Relaxed surfaces of Mg3Al2Se6 (R-3m)

Miller indices refer to the conventional cell with roughly a = 3.9 Å, c = 58.2 Å. A slab's termination, or an adsorbate's site, needn't be the most stable one. Unless it was free, the lattice is the bulk crystal's, which may come from another functional.

A (0001) slab (2 Al, 3 Mg and 6 Se atoms), relaxed in r2SCAN:
11
Lattice="3.8835 0 0 -1.9418 3.3632 0 0 0 30.1833" pbc="T T F"
Se 0 0 7.16
Al 0 2.242 8.212
Se 0 2.242 10.5
Mg 0 0 11.921
Se 1.942 1.121 13.516
Mg 0 2.242 15.092
Se 0 0 16.667
Mg 1.942 1.121 18.262
Se 0 2.242 19.683
Al 0 2.242 21.972
Se 1.942 1.121 23.023
